Relaxed structures from a DFT study of an adlayer of HfCp on Hf/N-terminated HfN(100)

They can include metastable forms and reference structures, such as a clean host or a free molecule. Learned potentials proposed many of the starting structures, and made any amorphous part.

A slab (C25H25Hf45N40), relaxed in rev-vdW-DF2 with the first 40 atoms held:
135
Lattice="10.1277 0 0 0 10.1277 0 0 0 27.5" pbc="T T F"
N 0.01 0 6
Hf 5.074 0 6
N 3.048 1.013 6
Hf 8.112 1.013 6
Hf 1.023 2.026 6
N 6.087 2.026 6
Hf 4.061 3.038 6
N 9.125 3.038 6
N 2.035 4.051 6
Hf 7.099 4.051 6
Hf 0.01 5.064 6
N 5.074 5.064 6
Hf 3.048 6.077 6
N 8.112 6.077 6
N 1.023 7.089 6
Hf 6.087 7.089 6
N 4.061 8.102 6
Hf 9.125 8.102 6
Hf 2.035 9.115 6
N 7.099 9.115 6
Hf 0.01 0 8.265
N 5.074 0 8.265
Hf 3.048 1.013 8.265
N 8.112 1.013 8.265
N 1.023 2.026 8.265
Hf 6.087 2.026 8.265
N 4.061 3.038 8.265
Hf 9.125 3.038 8.265
Hf 2.035 4.051 8.265
N 7.099 4.051 8.265
N 0.01 5.064 8.265
Hf 5.074 5.064 8.265
N 3.048 6.077 8.265
Hf 8.112 6.077 8.265
Hf 1.023 7.089 8.265
N 6.087 7.089 8.265
Hf 4.061 8.102 8.265
N 9.125 8.102 8.265
N 2.035 9.115 8.265
Hf 7.099 9.115 8.265
Hf 5.075 0.011 10.518
Hf 8.104 1.013 10.51
Hf 1.027 2.029 10.515
Hf 4.05 3.045 10.52
Hf 3.046 6.067 10.521
N 8.114 6.074 10.504
Hf 2.046 9.109 10.516
N 0.02 0.005 10.588
N 3.046 1.013 10.6
N 6.073 2.024 10.582
N 9.124 3.038 10.552
N 2.042 4.04 10.571
Hf 7.088 4.045 10.57
Hf 0.025 5.06 10.555
N 5.072 5.064 10.573
N 1.03 7.092 10.558
Hf 6.086 7.093 10.568
N 4.062 8.11 10.598
Hf 9.135 8.103 10.556
N 7.098 9.115 10.572
Hf 8.128 6.09 12.729
N 9.146 8.107 12.744
Hf 0.033 0.002 12.761
N 5.072 0.03 12.784
Hf 3.013 1.005 12.845
N 8.107 1.014 12.775
N 1.003 2.02 12.785
Hf 6.048 2.033 12.794
N 4.034 3.043 12.791
Hf 9.126 2.975 12.761
Hf 2.028 4.027 12.837
N 7.106 4.048 12.785
N 0.017 5.043 12.752
Hf 5.025 5.058 12.814
N 3.059 6.075 12.794
Hf 1.087 7.095 12.796
N 6.092 7.095 12.763
Hf 4.081 8.127 12.793
N 2.069 9.1 12.781
Hf 7.106 9.172 12.809
H 4.916 1.702 14.906
H 2.583 2.775 15.004
Hf 7.186 4.166 14.974
Hf 0.021 5.076 14.977
Hf 6.216 7.073 14.965
Hf 9.162 7.969 14.968
H 1.694 9.224 15.085
H 4.141 9.588 15.159
H 9.562 0.652 15.385
H 7.502 0.924 15.371
H 9.882 2.588 15.419
C 1.792 3.552 15.366
H 3.052 7.12 15.441
C 5.693 2.241 15.479
C 4.555 8.752 15.742
C 6.989 1.765 15.84
C 3.954 7.476 15.942
C 0.929 9.106 15.877
H 3.025 5.316 15.985
C 0.583 2.951 16.09
C 9.922 10.03 16.108
C 2.156 4.708 16.193
Hf 1.85 1.114 16.385
C 5.352 3.298 16.385
H 4.402 3.819 16.399
C 5.66 8.857 16.637
H 6.283 9.735 16.747
C 0.746 7.984 16.763
C 7.444 2.529 16.941
C 4.699 6.794 16.954
H 1.506 7.243 16.952
C 9.039 9.358 17.044
C 0.184 3.944 17.123
C 1.229 4.878 17.238
C 6.424 3.46 17.292
H 4.488 5.811 17.363
C 5.734 7.662 17.393
H 8.383 2.365 17.457
C 9.667 8.17 17.474
H 8.129 9.782 17.455
H 4.71 1.101 17.632
H 9.541 3.81 17.873
C 3.689 1.07 17.997
H 1.277 5.641 18.014
H 6.47 4.181 18.107
H 3.249 9.003 18.094
H 3.175 3.242 18.249
H 6.463 7.439 18.169
H 9.271 7.486 18.224
C 2.889 2.199 18.339
C 2.924 10.027 18.261
C 1.658 0.306 18.756
C 1.635 1.722 18.804
H 0.833 9.777 19.015
H 0.798 2.337 19.12

A slab (C25H25Hf45N40), relaxed in rev-vdW-DF2 with the first 40 atoms held:
135
Lattice="10.1277 0 0 0 10.1277 0 0 0 27.5" pbc="T T F"
N 0.01 0 6
Hf 5.074 0 6
N 3.048 1.013 6
Hf 8.112 1.013 6
Hf 1.023 2.026 6
N 6.087 2.026 6
Hf 4.061 3.038 6
N 9.125 3.038 6
N 2.035 4.051 6
Hf 7.099 4.051 6
Hf 0.01 5.064 6
N 5.074 5.064 6
Hf 3.048 6.077 6
N 8.112 6.077 6
N 1.023 7.089 6
Hf 6.087 7.089 6
N 4.061 8.102 6
Hf 9.125 8.102 6
Hf 2.035 9.115 6
N 7.099 9.115 6
Hf 0.01 0 8.265
N 5.074 0 8.265
Hf 3.048 1.013 8.265
N 8.112 1.013 8.265
N 1.023 2.026 8.265
Hf 6.087 2.026 8.265
N 4.061 3.038 8.265
Hf 9.125 3.038 8.265
Hf 2.035 4.051 8.265
N 7.099 4.051 8.265
N 0.01 5.064 8.265
Hf 5.074 5.064 8.265
N 3.048 6.077 8.265
Hf 8.112 6.077 8.265
Hf 1.023 7.089 8.265
N 6.087 7.089 8.265
Hf 4.061 8.102 8.265
N 9.125 8.102 8.265
N 2.035 9.115 8.265
Hf 7.099 9.115 8.265
Hf 5.095 0.002 10.502
Hf 8.114 1.009 10.528
Hf 0.999 2.027 10.507
Hf 4.077 3.061 10.497
Hf 3.058 6.079 10.513
N 8.11 6.079 10.538
Hf 2.029 9.097 10.506
N 0.017 10.122 10.543
N 3.049 1.016 10.561
N 6.082 2.026 10.595
N 9.118 3.039 10.555
N 2.036 4.045 10.574
Hf 7.098 4.055 10.556
Hf 0.005 5.062 10.566
N 5.075 5.068 10.586
N 1.023 7.088 10.567
Hf 6.082 7.088 10.573
N 4.065 8.109 10.585
Hf 9.125 8.101 10.571
N 7.104 9.113 10.591
Hf 3.038 1.019 12.69
N 4.034 3.031 12.746
N 0.031 5.056 12.741
N 5.071 0.034 12.766
N 8.106 1.005 12.811
N 1.034 2.007 12.772
Hf 6.066 2.026 12.822
Hf 9.144 2.975 12.791
Hf 2.047 4.025 12.772
N 7.08 4.03 12.779
N 3.058 6.075 12.778
Hf 8.11 6.094 12.797
Hf 1.097 7.073 12.801
N 6.071 7.137 12.819
Hf 4.05 8.125 12.792
N 9.14 8.095 12.794
N 2.058 9.118 12.779
Hf 7.09 9.165 12.821
Hf 0.031 10.122 12.795
Hf 5.025 5.075 12.861
H 3.665 9.273 14.835
H 0.881 0.754 14.884
Hf 0.037 4.958 14.947
H 4.692 1.99 15.041
Hf 7.271 4.208 14.971
Hf 9.186 8.018 15.017
H 6.169 0.129 15.117
H 3.947 4.503 15.084
Hf 6.16 6.985 15.1
C 0.267 9.956 15.186
C 5.407 2.778 15.334
C 4.987 4.237 15.313
H 1.93 8.385 15.338
H 10.098 2.349 15.403
C 4.484 8.769 15.377
H 2.631 3.137 15.544
C 5.766 9.381 15.622
C 1.202 8.972 15.896
H 8.459 0.735 16.018
C 1.74 3.606 15.957
C 9.257 0.009 16.165
C 0.497 2.864 16.236
C 5.631 4.885 16.511
C 4.24 7.856 16.457
C 6.161 2.608 16.575
H 3.333 7.27 16.576
C 1.731 4.759 16.813
C 6.29 8.823 16.828
H 6.585 1.661 16.909
H 2.559 5.455 16.93
C 9.795 3.75 17.071
H 5.104 5.654 17.073
C 0.478 8.444 17.061
Hf 1.214 0.699 17.153
C 6.273 3.81 17.255
C 5.332 7.925 17.349
H 7.208 9.115 17.314
C 9.539 9.371 17.381
H 8.865 3.453 17.545
C 0.492 4.838 17.478
H 4.358 0.38 17.561
H 0.926 7.761 17.778
H 3.454 2.888 17.914
C 3.5 0.671 18.159
H 6.804 3.956 18.196
H 0.194 5.624 18.168
H 8.89 9.28 18.247
H 5.456 7.348 18.265
C 3.028 1.992 18.358
C 2.663 9.922 18.908
H 2.777 8.844 18.979
C 1.894 1.94 19.214
H 1.295 2.791 19.529
C 1.663 0.58 19.56
H 0.891 0.208 20.23

A slab (C25H25Hf45N40), relaxed in rev-vdW-DF2 with the first 40 atoms held:
135
Lattice="10.1277 0 0 0 10.1277 0 0 0 27.5" pbc="T T F"
N 0.01 0 6
Hf 5.074 0 6
N 3.048 1.013 6
Hf 8.112 1.013 6
Hf 1.023 2.026 6
N 6.087 2.026 6
Hf 4.061 3.038 6
N 9.125 3.038 6
N 2.035 4.051 6
Hf 7.099 4.051 6
Hf 0.01 5.064 6
N 5.074 5.064 6
Hf 3.048 6.077 6
N 8.112 6.077 6
N 1.023 7.089 6
Hf 6.087 7.089 6
N 4.061 8.102 6
Hf 9.125 8.102 6
Hf 2.035 9.115 6
N 7.099 9.115 6
Hf 0.01 0 8.265
N 5.074 0 8.265
Hf 3.048 1.013 8.265
N 8.112 1.013 8.265
N 1.023 2.026 8.265
Hf 6.087 2.026 8.265
N 4.061 3.038 8.265
Hf 9.125 3.038 8.265
Hf 2.035 4.051 8.265
N 7.099 4.051 8.265
N 0.01 5.064 8.265
Hf 5.074 5.064 8.265
N 3.048 6.077 8.265
Hf 8.112 6.077 8.265
Hf 1.023 7.089 8.265
N 6.087 7.089 8.265
Hf 4.061 8.102 8.265
N 9.125 8.102 8.265
N 2.035 9.115 8.265
Hf 7.099 9.115 8.265
Hf 8.114 1.017 10.527
Hf 1.032 2.036 10.515
Hf 4.065 3.04 10.524
Hf 0.003 5.061 10.514
Hf 3.046 6.049 10.496
N 4.064 8.103 10.493
Hf 9.119 8.101 10.505
N 0.012 0.002 10.572
Hf 5.084 0.019 10.563
N 3.044 1.02 10.578
N 6.096 2.034 10.588
N 9.127 3.046 10.592
N 2.03 4.04 10.589
Hf 7.096 4.061 10.613
N 5.078 5.062 10.568
N 8.112 6.065 10.557
N 1.026 7.091 10.569
Hf 6.093 7.085 10.556
Hf 2.039 9.123 10.576
N 7.1 9.12 10.572
N 3.019 6.036 12.704
Hf 4.03 8.059 12.686
N 5.087 10.113 12.742
Hf 0.029 0.002 12.766
N 8.145 1.007 12.794
Hf 3.037 1.089 12.831
N 1.012 2.029 12.81
Hf 6.091 2.038 12.805
Hf 9.153 3.041 12.799
N 4.057 3.057 12.795
Hf 2.023 4.054 12.843
N 0.026 5.064 12.772
Hf 5.017 5.06 12.846
Hf 8.137 6.142 12.812
Hf 1.026 7.037 12.764
N 6.077 7.098 12.754
N 9.147 8.119 12.794
N 2.042 9.106 12.801
Hf 7.159 9.114 12.806
N 7.118 4.064 12.879
H 9.661 0.639 14.949
H 5.883 2.92 14.88
Hf 5.039 10.035 14.918
H 3.799 4.322 15.045
Hf 5.777 7.022 14.99
Hf 2.294 8.92 14.977
H 10.04 5.87 15.089
Hf 7.532 4.485 15.175
H 2.648 6.818 15.233
H 7.936 1.054 15.347
H 0.306 3.123 15.38
C 0.213 0.01 15.543
C 4.259 5.266 15.461
C 5.952 2.06 15.592
H 9.321 8.138 15.57
C 6.984 1.103 15.855
C 9.652 3.759 15.852
C 9.809 5.255 15.979
C 3.296 6.312 16.04
C 10.098 8.791 15.969
H 1.645 1.572 16.279
C 1.252 0.56 16.361
C 5.454 5.216 16.39
C 4.873 1.804 16.499
H 3.935 2.35 16.497
Hf 1.906 4.58 16.497
H 5.768 4.253 16.832
C 6.547 0.279 16.924
C 8.748 3.383 16.939
C 8.745 5.692 16.901
C 4.138 7.076 16.985
C 0.867 8.519 17.034
H 8.515 2.363 17.232
H 8.578 6.721 17.207
C 5.256 0.725 17.332
C 5.299 6.361 17.293
C 1.644 9.689 17.287
H 7.122 9.593 17.361
C 8.264 4.541 17.569
H 0.956 7.564 17.55
H 3.787 7.93 17.56
H 4.67 0.302 18.146
H 5.984 6.616 18.104
H 2.397 9.8 18.064
H 2.852 2.057 18.259
C 2.483 3.065 18.414
H 7.549 4.537 18.393
H 4.355 4.289 18.507
H 0.284 2.739 18.56
C 1.124 3.422 18.602
C 3.275 4.233 18.581
C 2.399 5.315 18.844
C 1.068 4.817 18.853
H 0.167 5.399 19.023
H 2.7 6.344 19.016
